Relaxed structures from a DFT study of C on P's site at the intrinsic stacking fault on (111) in GaP (F-43m)

They can include metastable forms and reference structures, such as a clean host or a free molecule. Learned potentials proposed many of the starting structures, and made any amorphous part.

A guest at one site (CGa96P95, charge -1), relaxed in r2SCAN:
192
Lattice="11.5654 -6.6773 0 0 13.3546 0 0 0 25.2159" pbc="T T T"
Ga 9.631 -3.355 -0.002
Ga 3.843 0.016 -0.002
Ga 1.934 3.322 -0.002
Ga 9.656 3.343 -0.002
Ga 7.722 6.693 -0.002
Ga 1.909 10.02 -0.002
Ga 0 0.001 0.313
P 9.679 -3.396 2.349
P 5.776 -3.334 2.343
C 0 0.001 2.341
P 3.784 -0.006 2.349
P 7.71 0.001 2.349
P 1.886 3.282 2.349
P 5.79 3.344 2.343
P 9.667 3.405 2.349
P 0 6.67 2.343
P 3.855 6.678 2.349
P 7.781 6.672 2.349
P 1.898 10.082 2.349
Ga 1.66 -0.957 3.014
Ga 0 1.918 3.014
Ga 9.906 5.72 3.014
Ga 7.716 -4.453 3.105
Ga 9.646 -1.154 3.115
Ga 5.742 -1.098 3.114
Ga 3.85 2.224 3.105
Ga 7.743 2.255 3.115
Ga 1.919 5.523 3.115
Ga 5.824 5.58 3.115
Ga 0 8.91 3.105
Ga 3.823 8.933 3.114
P 1.897 -1.095 5.418
P 0 2.192 5.418
P 9.668 5.583 5.418
P 7.716 -4.454 5.477
P 5.776 -1.109 5.479
P 9.638 -1.119 5.479
P 3.849 2.223 5.477
P 7.717 2.23 5.479
P 1.927 5.558 5.479
P 5.789 5.569 5.479
P 0 8.911 5.477
P 3.849 8.908 5.479
Ga 3.823 -2.206 6.225
Ga 0 4.415 6.225
Ga 7.743 4.471 6.225
Ga 9.655 -5.573 6.258
Ga 7.706 -2.23 6.257
Ga 1.911 1.104 6.257
Ga 5.781 1.12 6.257
Ga 9.645 1.112 6.257
Ga 3.86 4.448 6.257
Ga 1.921 7.789 6.257
Ga 5.785 7.798 6.257
Ga 0 11.149 6.258
P 9.639 -5.564 8.625
P 3.844 -2.219 8.604
P 7.708 -2.225 8.625
P 1.927 1.113 8.625
P 5.784 1.115 8.625
P 9.639 1.112 8.625
P 0 4.44 8.605
P 3.857 4.452 8.625
P 7.721 4.459 8.604
P 1.927 7.789 8.625
P 5.782 7.793 8.625
P 0 11.131 8.625
Ga 5.773 -3.332 9.407
Ga 9.639 -3.34 9.414
Ga 0 0.001 9.42
Ga 3.853 0.001 9.414
Ga 7.711 0.001 9.416
Ga 1.927 3.338 9.414
Ga 5.792 3.345 9.407
Ga 9.64 3.341 9.414
Ga 0 6.667 9.407
Ga 3.855 6.678 9.416
Ga 7.713 6.679 9.414
Ga 1.926 10.019 9.414
P 5.779 -3.336 11.788
P 9.638 -3.337 11.794
P 0 0.001 11.797
P 3.855 0 11.794
P 7.71 0.001 11.794
P 1.927 3.34 11.794
P 5.786 3.341 11.788
P 9.637 3.34 11.794
P 0 6.674 11.788
P 3.855 6.678 11.794
P 7.71 6.678 11.794
P 1.928 10.017 11.794
Ga 9.637 -5.563 12.592
Ga 3.855 -2.225 12.594
Ga 7.708 -2.226 12.589
Ga 1.928 1.114 12.592
Ga 5.783 1.115 12.589
Ga 9.639 1.113 12.589
Ga 0 4.452 12.594
Ga 3.857 4.451 12.589
Ga 7.71 4.452 12.594
Ga 1.926 7.79 12.589
Ga 5.782 7.793 12.589
Ga 0 11.129 12.591
P 9.638 -5.563 14.967
P 3.856 -2.225 14.97
P 7.71 -2.226 14.965
P 1.928 1.114 14.967
P 5.782 1.114 14.965
P 9.638 1.114 14.965
P 0 4.454 14.97
P 3.855 4.452 14.965
P 7.709 4.452 14.97
P 1.927 7.792 14.965
P 5.783 7.792 14.965
P 0 11.13 14.967
Ga 5.785 -3.339 15.764
Ga 9.638 -3.338 15.763
Ga 0 0.001 15.761
Ga 3.855 0.002 15.763
Ga 7.71 0.001 15.758
Ga 1.928 3.339 15.763
Ga 5.78 3.338 15.764
Ga 9.638 3.34 15.763
Ga 0 6.681 15.764
Ga 3.855 6.678 15.758
Ga 7.711 6.679 15.763
Ga 1.927 10.017 15.763
P 5.788 -3.341 18.126
P 9.639 -3.338 18.124
P 0 0.001 18.121
P 3.854 0 18.124
P 7.71 0.001 18.119
P 1.926 3.339 18.124
P 5.777 3.336 18.126
P 9.638 3.341 18.124
P 0 6.685 18.126
P 3.855 6.678 18.119
P 7.711 6.678 18.124
P 1.927 10.018 18.124
Ga 7.717 -4.454 18.928
Ga 1.926 -1.111 18.92
Ga 5.783 -1.113 18.914
Ga 9.638 -1.111 18.914
Ga 0 2.225 18.92
Ga 3.848 2.223 18.928
Ga 7.709 2.227 18.914
Ga 1.927 5.566 18.914
Ga 5.782 5.565 18.914
Ga 9.64 5.567 18.92
Ga 0 8.912 18.928
Ga 3.856 8.904 18.914
P 7.726 -4.459 21.291
P 1.924 -1.11 21.279
P 5.783 -1.113 21.272
P 9.639 -1.111 21.272
P 0 2.224 21.279
P 3.839 2.218 21.291
P 7.708 2.227 21.272
P 1.926 5.567 21.272
P 5.782 5.564 21.272
P 9.64 5.567 21.279
P 0 8.922 21.291
P 3.856 8.905 21.272
Ga 9.657 -5.575 22.109
Ga 3.853 -2.223 22.068
Ga 7.712 -2.226 22.065
Ga 1.908 1.103 22.109
Ga 5.78 1.114 22.065
Ga 9.639 1.116 22.065
Ga 0 4.451 22.068
Ga 3.854 4.451 22.065
Ga 7.712 4.454 22.068
Ga 1.927 7.794 22.065
Ga 5.785 7.791 22.065
Ga 0 11.153 22.109
P 3.846 -2.219 24.422
P 7.711 -2.226 24.42
P 5.781 1.114 24.42
P 9.638 1.115 24.42
P 0 4.442 24.422
P 3.854 4.452 24.42
P 7.719 4.458 24.422
P 1.927 7.792 24.42
P 5.784 7.791 24.42
P 9.682 -5.589 24.471
P 1.883 1.088 24.471
P 0 11.182 24.471
Ga 5.775 -3.333 25.2
Ga 7.71 0.001 25.207
Ga 5.791 3.344 25.2
Ga 0 6.669 25.201
Ga 3.855 6.678 25.207

A guest at one site (CGa96P95, charge -1), relaxed in r2SCAN:
192
Lattice="11.5654 -6.6773 0 0 13.3546 0 0 0 25.2159" pbc="T T T"
P 5.776 -3.335 2.331
P 9.644 -3.342 2.33
P 0.03 0.018 2.27
P 3.825 0.018 2.27
P 7.704 0.004 2.331
P 1.928 3.304 2.27
P 5.777 3.336 2.33
P 9.644 3.343 2.331
P 0 6.67 2.331
P 3.855 6.67 2.331
P 7.717 6.681 2.331
P 1.928 10.023 2.33
Ga 7.712 -4.445 3.11
Ga 1.928 -1.093 3.11
Ga 5.75 -1.094 3.077
Ga 9.633 -1.117 3.11
Ga 0.017 2.217 3.11
Ga 3.839 2.217 3.11
Ga 7.709 2.233 3.11
Ga 1.928 5.527 3.077
Ga 5.788 5.56 3.11
Ga 9.671 5.584 3.077
Ga 0.007 8.901 3.11
Ga 3.849 8.902 3.11
P 7.709 -4.45 5.478
P 1.928 -1.112 5.479
P 5.772 -1.106 5.457
P 9.636 -1.112 5.479
P 0.001 2.226 5.479
P 3.854 2.226 5.479
P 7.712 2.228 5.479
P 1.928 5.552 5.457
P 5.785 5.565 5.479
P 9.649 5.571 5.457
P 0.001 8.901 5.479
P 3.854 8.901 5.479
Ga 9.64 -5.564 6.262
Ga 3.854 -2.224 6.262
Ga 7.701 -2.22 6.255
Ga 1.928 1.113 6.267
Ga 5.781 1.113 6.262
Ga 9.638 1.113 6.265
Ga 0.001 4.45 6.262
Ga 3.855 4.45 6.262
Ga 7.72 4.457 6.255
Ga 1.928 7.779 6.255
Ga 5.783 7.791 6.265
Ga 0.002 11.131 6.262
P 9.638 -5.565 8.629
P 3.856 -2.226 8.629
P 7.707 -2.223 8.624
P 1.928 1.113 8.633
P 5.784 1.112 8.629
P 9.638 1.113 8.632
P 0.001 4.452 8.629
P 3.855 4.452 8.629
P 7.714 4.454 8.624
P 1.928 7.786 8.624
P 5.783 7.79 8.632
P 0 11.129 8.629
Ga 5.783 -3.338 9.426
Ga 9.637 -3.337 9.42
Ga 0 0 9.426
Ga 3.856 0 9.426
Ga 7.71 0 9.426
Ga 1.928 3.339 9.426
Ga 5.785 3.34 9.42
Ga 9.638 3.34 9.426
Ga 0.001 6.677 9.426
Ga 3.855 6.677 9.426
Ga 7.712 6.677 9.426
Ga 1.928 10.014 9.42
P 5.784 -3.337 11.802
P 9.638 -3.338 11.798
P 0 0 11.801
P 3.856 0 11.801
P 7.71 -0.001 11.802
P 1.928 3.339 11.801
P 5.783 3.339 11.798
P 9.637 3.34 11.802
P 0.002 6.678 11.802
P 3.854 6.678 11.802
P 7.711 6.677 11.802
P 1.928 10.016 11.798
Ga 9.639 -5.563 12.601
Ga 3.854 -2.225 12.601
Ga 7.713 -2.227 12.604
Ga 1.928 1.113 12.601
Ga 5.782 1.114 12.601
Ga 9.638 1.113 12.6
Ga 0 4.451 12.601
Ga 3.856 4.451 12.601
Ga 7.708 4.45 12.604
Ga 1.928 7.793 12.604
Ga 5.783 7.79 12.6
Ga 0.001 11.129 12.601
P 9.64 -5.564 14.974
P 3.855 -2.223 14.974
P 7.716 -2.228 14.977
P 1.928 1.114 14.972
P 5.781 1.113 14.974
P 9.638 1.114 14.971
P 7.705 4.449 14.977
P 0.002 4.451 14.974
P 3.854 4.451 14.974
P 1.928 7.798 14.977
P 5.783 7.791 14.971
P 0 11.131 14.974
Ga 5.784 -3.337 15.768
Ga 9.645 -3.342 15.781
Ga 0.002 0.002 15.774
Ga 3.854 0.002 15.774
Ga 7.711 0 15.768
Ga 1.928 3.337 15.774
Ga 5.776 3.336 15.781
Ga 9.637 3.34 15.768
Ga 0.001 6.679 15.768
Ga 3.855 6.679 15.768
Ga 7.711 6.677 15.768
Ga 1.928 10.025 15.781
P 5.784 -3.337 18.124
P 9.653 -3.347 18.143
P 0.003 0.002 18.132
P 3.852 0.002 18.132
P 7.71 -0.001 18.124
P 1.928 3.336 18.132
P 5.767 3.331 18.143
P 9.636 3.34 18.124
P 0.001 6.679 18.124
P 3.854 6.679 18.124
P 7.71 6.677 18.124
P 1.927 10.035 18.143
Ga 7.713 -4.451 18.917
Ga 5.781 -1.111 18.921
Ga 9.639 -1.114 18.917
Ga 7.708 2.226 18.917
Ga 1.928 5.563 18.921
Ga 5.781 5.564 18.917
Ga 9.64 5.567 18.921
Ga 0.001 8.906 18.917
Ga 3.854 8.906 18.917
Ga 1.928 -1.089 18.961
Ga 0.02 2.215 18.961
Ga 3.836 2.215 18.961
P 7.711 -4.451 21.273
P 1.927 -1.061 21.323
P 5.773 -1.107 21.275
P 9.638 -1.113 21.273
P 0.044 2.201 21.323
P 3.81 2.201 21.323
P 7.709 2.227 21.273
P 1.927 5.554 21.275
P 5.782 5.564 21.273
P 9.647 5.571 21.275
P 0.001 8.905 21.273
P 3.854 8.905 21.273
Ga 9.65 -5.549 22.066
Ga 7.702 -2.22 22.053
Ga 11.559 -2.243 22.066
Ga 5.771 1.128 22.066
Ga 9.638 1.114 22.059
Ga 3.862 4.435 22.066
Ga 7.718 4.457 22.053
Ga 1.928 7.782 22.053
Ga 5.783 7.791 22.059
Ga 0.018 11.133 22.066
Ga 3.836 11.133 22.066
Ga 1.927 1.114 22.381
P 9.709 -5.57 24.417
P 3.825 -2.16 24.417
P 7.703 -2.221 24.412
C 1.927 1.114 24.409
P 5.712 1.107 24.417
P 9.638 1.113 24.417
P 0.041 4.394 24.417
P 3.814 4.394 24.417
P 7.717 4.456 24.411
P 1.927 7.782 24.412
P 5.783 7.791 24.417
P 0.03 11.194 24.417
Ga 0.268 0.156 25.082
Ga 3.587 0.155 25.082
Ga 1.928 3.03 25.082
Ga 5.75 -3.31 25.183
Ga 9.643 -3.341 25.173
Ga 7.669 0.015 25.183
Ga 5.778 3.336 25.173
Ga 9.671 3.368 25.183
Ga 0.008 6.635 25.183
Ga 3.847 6.635 25.183
Ga 7.751 6.692 25.183
Ga 1.927 10.022 25.173
